Relaxed structures from a DFT study of interstitial H near the interface of amorphous HfO2 on amorphous Al2O3

They can include metastable forms and reference structures, such as a clean host or a free molecule. Learned potentials proposed many of the starting structures, and made any amorphous part.

A periodic cell (Al104HHf80O316, charge -1), relaxed in HSE06:
501
Lattice="11 11 0 -11 11 0 0 0 23.3476" pbc="T T T"
Al 3.32 7.156 0.016
O -4.346 13.729 0.003
Al -3.195 16.722 0.023
Al 3.299 18.164 0.014
O 0.745 15.516 0.109
O 0.763 4.511 0.168
Hf 0.042 6.543 0.269
Hf 1.211 9.514 0.299
O -1.4 14.19 0.32
Hf 0.034 17.521 0.284
Hf 1.178 20.484 0.323
Hf 4.7 13.279 0.417
O -1.321 3.058 0.512
O 3.769 5.451 0.526
O -8.592 11.154 0.54
O 2.427 11.175 0.458
Hf -6.268 13.281 0.457
O 3.759 16.453 0.508
O -3.942 7.213 0.612
O 7.148 7.27 0.607
Hf 8.164 12.838 0.799
Hf -2.747 12.815 0.871
Hf -6.512 9.994 0.987
Hf 4.512 9.995 0.962
Hf -2.982 8.901 1.078
Hf 8.069 8.945 1.078
O 1.73 7.62 1.155
O -1.024 8.148 1.169
O 1.749 18.609 1.155
O -0.952 19.223 1.171
O -6.605 7.826 1.335
O 4.416 7.818 1.337
O -2.483 10.896 1.443
O 8.584 10.989 1.475
O -3.54 4.954 1.59
O 1.043 12.954 1.59
O -3.582 16.002 1.626
O 1.002 1.94 1.688
Hf -5.662 5.813 1.833
O -4.73 9.773 1.824
O 6.311 9.825 1.794
Hf 5.342 5.798 1.872
O 5.045 14.734 1.934
O -0.841 5.595 2.017
O -6.618 12.124 2.009
O 4.387 12.115 1.971
O -5.97 14.744 1.984
O -0.917 16.576 1.972
Hf -0.178 14.603 2.09
Hf 0.06 3.757 2.17
O 0.802 9.898 2.279
H -1.367 12.992 2.27
O 0.875 20.855 2.347
O 3.356 9.919 2.587
O -3.985 12.724 2.639
O 7.035 12.759 2.604
O -7.583 9.924 2.678
Hf 2.306 11.731 2.697
Hf -8.656 11.713 2.762
O 1.456 15.319 2.998
O 1.601 4.421 3.086
Hf 2.876 7.981 3.055
Hf -0.382 8.397 3.138
Hf 2.862 18.989 3.062
O -2.593 9.01 3.169
O 8.43 9.043 3.167
Hf -0.365 19.379 3.163
Hf -2.582 5.258 3.333
O 3.86 6.252 3.316
O 3.823 17.246 3.269
Hf -3.64 10.863 3.361
Hf 7.366 10.894 3.361
Hf -2.6 16.312 3.383
O -1.492 3.473 3.543
O -4.436 6.444 3.482
O -4.463 17.492 3.527
O 1.129 7.25 3.692
Hf -5.721 13.627 3.69
Hf 5.262 13.635 3.656
O 1.131 18.168 3.661
O -1.474 14.681 3.778
O 3.447 12.816 4.085
O -1.596 6.963 4.171
O -7.533 12.813 4.152
O -1.586 17.992 4.195
O -3.995 14.96 4.341
O 7.038 14.956 4.343
O 1.217 11.837 4.392
O -9.759 11.856 4.445
Hf 2.461 16.076 4.434
O -2.099 11.549 4.527
O 8.942 11.559 4.489
O 4.447 15.251 4.547
Hf 2.603 5.14 4.631
O -6.525 15.22 4.647
Hf -3.563 7.908 4.734
O -4.679 9.718 4.724
O 6.335 9.746 4.713
Hf 7.45 7.948 4.75
O 3.242 8.523 4.925
O -7.794 8.46 4.968
O -0.284 9.172 4.986
O -0.224 20.17 4.996
O 6.432 12.554 5.148
Hf -2.652 13.519 5.051
Hf 8.359 13.5 5.056
O -4.601 12.565 5.198
Hf -0.27 11.123 5.475
Hf 10.748 11.124 5.494
O 1.841 14.484 5.526
O 1.883 3.507 5.593
Hf -5.287 5.513 5.601
Hf -5.293 16.555 5.633
O -3.258 6.014 5.71
O -3.245 17.014 5.708
O -5.299 7.521 5.832
O 5.788 7.592 5.927
O 1.324 6.061 6.05
Hf -6.377 9.254 6.011
Hf 4.633 9.277 6.028
Hf 2.594 12.606 6.031
O 1.398 17.059 6.016
O -0.937 5.098 6.146
Hf -0.472 7.184 6.072
O -6.861 11.227 6.106
O 4.146 11.248 6.078
Hf -8.391 12.622 6.101
Hf -0.462 18.201 6.106
O -0.732 2.074 6.185
O -2.479 8.595 6.231
O 8.566 8.636 6.223
O -0.729 13.076 6.193
O -0.905 16.158 6.204
O 3.803 5.896 6.458
O 3.902 16.605 6.746
O -9.612 11.024 6.833
O 1.384 11.018 6.797
O 4.259 13.772 6.835
O -2.877 3.178 6.905
O -2.886 14.189 6.907
Hf 0.636 4.137 7.041
O -6.682 13.785 7.034
Hf 0.645 15.107 7.007
Hf -5.38 12.209 7.201
Hf 5.602 12.257 7.207
O 0.911 8.216 7.31
O 0.906 19.2 7.33
O -1.114 10.624 7.414
O 9.873 10.645 7.424
O -4.682 4.986 7.493
Hf -2.573 5.112 7.492
O -3.296 11.818 7.531
O -4.73 15.997 7.507
Hf -2.571 16.127 7.485
Hf -3.078 9.832 7.6
Hf 7.896 9.857 7.586
O 7.686 11.849 7.56
Hf 2.55 6.973 7.656
O -5.125 10.073 7.683
O 5.857 10.136 7.676
Hf 2.535 17.921 7.676
O 1.6 2.422 7.85
O -1.418 6.942 7.85
O -7.289 8.636 7.839
O 3.683 8.717 7.85
O 1.614 13.415 7.818
O -1.457 17.973 7.865
Hf -1.591 1.807 8.091
Hf -1.597 12.806 8.083
Hf 4.644 15.177 8.302
O -0.929 3.81 8.427
O 1.503 5.355 8.413
Hf 0.644 9.954 8.351
O -0.937 14.808 8.426
O 1.562 16.248 8.38
Hf 0.624 20.944 8.368
Hf -6.107 15.018 8.64
O -7.125 11.731 8.698
O 3.887 11.835 8.677
O 5.867 13.555 8.819
O -5.007 13.331 8.936
O 4.136 5.886 9.316
O 4.068 16.963 9.347
O 0.01 0.812 9.377
O -2.598 9.238 9.389
O 8.323 9.243 9.37
Hf -6.701 9.852 9.421
Hf 4.285 9.974 9.434
O -0.02 11.827 9.366
O -2.595 5.489 9.549
O -2.643 16.485 9.531
Hf -8.76 12.637 9.615
Hf 2.2 12.684 9.618
O 3.183 3.507 9.681
O -8.876 10.284 9.746
O 2.119 10.376 9.728
O 3.232 14.519 9.685
Hf -1.554 7.331 9.868
O 2.272 7.316 9.94
O 0.015 8.684 9.907
O 1.98 18.258 9.85
Hf -1.624 18.353 9.873
O -0.096 19.741 9.916
O -2.125 2.192 10.001
O -5.158 8.418 10.044
O 5.752 8.506 10.027
O -2.144 13.189 10
Hf 2.205 5.23 10.292
Hf 2.184 16.258 10.311
O 5.863 11.046 10.395
Hf -1.399 4.051 10.536
O -5.16 10.899 10.453
Hf -1.431 15.07 10.519
O 0.79 3.812 10.577
O 0.795 14.802 10.561
Hf 5.482 13.066 10.76
O -5.381 14.959 10.788
Hf -6.315 7.044 10.932
Hf 4.503 7.169 10.859
Hf -5.379 12.863 10.885
O 5.559 15.081 10.944
O -0.456 6.059 11.017
O -0.532 17.061 11.024
Hf -3.723 9.598 11.092
Hf 7.205 9.665 11.071
O -7.378 8.799 11.157
O 3.616 8.997 11.239
O 3.661 12.492 11.245
Hf -0.775 0.823 11.305
Hf -0.815 11.866 11.292
O -7.266 12.507 11.259
Hf 1.496 19.815 11.287
Hf 1.517 8.909 11.353
O -2.569 7.885 11.523
O -2.667 18.905 11.498
O 1.311 1.452 11.579
O 1.25 12.46 11.597
O -2.759 11.288 11.77
O 8.29 11.257 11.766
O 3.212 5.955 12.014
O 6.114 6.498 12.007
O -2.778 15.442 12.041
Al -4.508 15.757 12.048
O 3.203 17.007 11.999
O -0.813 2.683 12.114
O -2.695 4.439 12.091
Al -4.423 4.728 12.139
O -4.754 6.488 12.101
O -0.03 10.125 12.101
O -0.852 13.726 12.107
O 0.027 21.104 12.112
Al 0.884 3.172 12.233
Al 0.853 14.19 12.23
O 6.459 13.072 12.613
Al -8.243 12.21 12.738
Al 2.715 12.216 12.733
O -4.523 13.075 12.711
Al -0.233 6.271 12.772
O 1.125 7.456 12.828
Al -0.28 17.276 12.775
O 1.1 18.44 12.834
Al -3.434 7.339 13.02
O -4.12 9.09 13.026
O 6.782 9.106 12.991
Al -3.553 18.344 12.96
O 0.649 4.769 13.114
O 0.631 15.786 13.103
O 2.113 10.461 13.216
O -8.849 10.489 13.25
Al -2.879 12.337 13.334
Al 8.12 12.337 13.288
O 2.239 2.899 13.378
O 2.223 13.921 13.357
O -1.889 6.341 13.597
Al 2.742 6.61 13.632
O -1.956 17.341 13.558
Al 2.731 17.638 13.628
O -6.727 11.645 13.652
O -1.176 11.746 13.676
O 4.221 11.662 13.652
O 9.838 11.722 13.675
O -4.443 15.588 13.842
O -4.366 4.585 13.914
Al -10.641 10.661 13.877
Al 0.328 10.674 13.868
Al -2.579 4.535 14.012
O -7.452 8.21 14.007
O 3.537 8.202 13.996
Al -2.654 15.547 13.955
Al 5.623 12.571 14.119
Al -5.36 12.547 14.207
O -2.36 2.79 14.288
Al -7.412 10.034 14.281
Al 3.57 10.028 14.256
O -2.371 13.817 14.293
O 4.364 5.87 14.49
O -3.967 11.473 14.54
O 7.006 11.491 14.484
O 4.391 16.874 14.464
Al 1.514 4.084 14.687
O 6.738 7.304 14.726
Al -4.154 9.708 14.688
Al 6.818 9.731 14.652
Al 1.518 15.091 14.673
O -4.221 7.309 14.766
O 0.863 1.193 14.914
Al -0.779 2.095 14.908
O 0.861 12.201 14.881
Al -0.783 13.12 14.911
Al -6.092 7.535 15.021
Al 4.888 7.539 15.017
O 1.946 5.837 15.076
Al -5.622 15.613 15.132
Al 5.39 15.614 15.13
O 1.96 16.839 15.068
O -0.18 9.637 15.213
O -0.174 20.627 15.215
O -0.178 3.804 15.347
O -5.813 9.502 15.301
O 5.169 9.509 15.293
O -0.167 14.809 15.34
O -5.77 13.8 15.402
O 5.223 13.802 15.36
O -2.764 9.176 15.643
O 8.218 9.18 15.589
O -2.553 5.191 15.823
O -7.905 10.831 15.795
O 3.058 10.803 15.776
O -2.589 16.201 15.777
Al -2.781 7.302 15.917
Al -2.801 18.297 15.861
O 2.399 3.199 16
Al 2.191 12.342 16.026
Al -8.805 12.351 16.05
O 2.4 14.193 15.978
O -1.013 7.076 16.233
O -1.029 18.076 16.192
Al 9.325 10.404 16.336
O -1.352 12.212 16.321
O 9.639 12.199 16.317
Al -1.665 10.415 16.362
Al -0.77 16.18 16.419
Al -0.744 5.175 16.456
Al 0.062 8.453 16.504
Al 0.048 19.447 16.507
O -6.674 7.343 16.68
O 4.308 7.347 16.679
Al 2.284 6.251 16.812
Al 2.258 17.253 16.806
O -5.147 15.885 16.875
O 5.849 15.883 16.875
Al -6.644 10.315 17.016
Al 4.347 10.303 16.987
Al 5.504 13.397 17.13
O 1.626 7.913 17.153
Al -5.479 13.4 17.171
O 1.621 18.92 17.152
Al -3.373 4.654 17.334
O 5.292 11.729 17.332
O 7.247 13.846 17.345
Al -3.362 15.663 17.318
O 0.706 16.51 17.34
O 0.741 5.492 17.362
O -5.674 11.726 17.357
O -3.74 13.849 17.37
O -3.637 7.156 17.498
O -3.637 18.171 17.466
O -0.634 9.696 17.634
O -2.969 10.977 17.618
O 8.005 10.966 17.584
Al 8.501 12.641 17.551
Al -2.474 12.655 17.573
O -0.65 20.699 17.63
O 2.478 12.544 17.733
Al 2.557 3.39 17.792
Al -5.378 7.623 17.816
Al 5.62 7.62 17.804
O -8.497 12.552 17.755
Al 2.54 14.382 17.768
O 3.207 5.173 17.896
O -1.431 15.373 17.909
O 3.182 16.174 17.879
O -1.382 4.374 17.961
O -5.465 9.34 18.029
O 5.53 9.337 18.015
O -8.037 10.069 18.205
O 2.966 10.058 18.193
O -6.575 14.168 18.416
O 4.404 14.17 18.384
Al 4.89 15.98 18.436
Al 4.918 4.98 18.46
Al 2.12 8.649 18.688
Al -4.124 10.265 18.701
Al 6.872 10.252 18.684
Al 2.113 19.658 18.689
O 1.162 14.546 18.926
O 1.193 3.538 18.965
Al 0.173 5.029 19.039
Al 0.153 16.06 19.017
O -1.875 2.042 19.117
O -3.369 5.116 19.066
O -1.846 13.05 19.14
O -3.383 16.133 19.054
O -5.689 6.574 19.166
O 5.328 6.584 19.166
Al -0.3 10.363 19.244
Al 2.7 11.498 19.229
Al -0.294 21.384 19.233
Al -2.983 6.966 19.274
Al -8.295 11.51 19.254
Al -2.982 17.98 19.254
O -1.269 6.878 19.532
O -3.346 8.863 19.495
O 7.668 8.873 19.488
O 0.872 11.616 19.538
O -1.261 17.893 19.497
Al -2.165 3.83 19.583
O -10.124 11.636 19.564
Al -2.193 14.839 19.565
O 0.684 8.973 19.682
O 0.677 19.989 19.678
O 3.062 7.911 19.946
O 3.063 18.929 19.944
O 1.125 6.244 19.974
O 1.124 17.265 19.951
O -4.28 11.432 20.103
O 6.713 11.427 20.079
Al 1.035 2.306 20.217
Al 1.015 13.292 20.156
O 5.358 15.432 20.25
O -8.215 12.993 20.291
O 2.766 12.992 20.251
O -5.636 15.444 20.276
O -1.547 10.767 20.39
O 9.463 10.79 20.388
Al -6.993 14.219 20.412
Al 3.979 14.218 20.38
Al 0.015 7.544 20.473
O 3.788 10.64 20.525
O -7.201 10.651 20.536
Al -2.714 12.283 20.549
Al 8.27 12.277 20.521
O -0.745 15.269 20.498
Al 0.008 18.556 20.475
O -0.72 4.205 20.556
Al 2.702 6.303 20.791
O -3.16 14.04 20.843
O 7.845 14.035 20.848
Al 2.694 17.322 20.777
Al -5.278 6.087 20.972
Al 5.748 6.088 20.982
O -3.744 6.983 20.982
O -3.732 17.998 20.967
O 2.993 4.529 21.134
Al -7.012 8.895 21.142
Al 3.997 8.882 21.13
O 2.989 15.547 21.099
Al -3.752 8.719 21.197
Al 7.264 8.727 21.195
Al 5.292 11.304 21.237
Al -5.699 11.308 21.267
O 5.076 13.241 21.397
O -5.33 9.379 21.529
O 5.676 9.377 21.511
O -5.904 13.256 21.451
Al 6.391 14.484 21.621
O -6.67 6.974 21.709
O 4.338 6.961 21.71
Al -4.57 14.482 21.698
O 0.516 2.417 21.925
O 0.505 13.435 21.853
Al -1.472 10.611 22.139
Al 9.547 10.639 22.133
O 0.074 8.078 22.184
O 0.088 19.096 22.187
O -2.495 12.012 22.319
O 8.48 12.019 22.301
Al -0.598 14.926 22.271
Al -0.608 3.864 22.366
O -4.596 5.088 22.385
O 1.949 6.345 22.435
O -2.621 9.283 22.434
O 8.392 9.323 22.428
O -4.56 16.11 22.406
O 1.944 17.357 22.417
O -1.559 5.525 22.732
O -1.55 16.628 22.675
O -7.881 8.974 22.773
O 3.144 8.96 22.769
O 0.078 10.938 22.847
Al 2.519 4.562 22.909
O -10.928 10.956 22.895
Al 2.498 15.578 22.882
O -5.831 11.383 23.042
O 5.186 11.388 23.012
Al 1.39 12.588 23.216
O -8.145 13.804 23.247
O 2.858 13.818 23.17
Al 1.377 1.566 23.303
Al -3.231 5.704 23.337
O 6.623 13.724 23.28
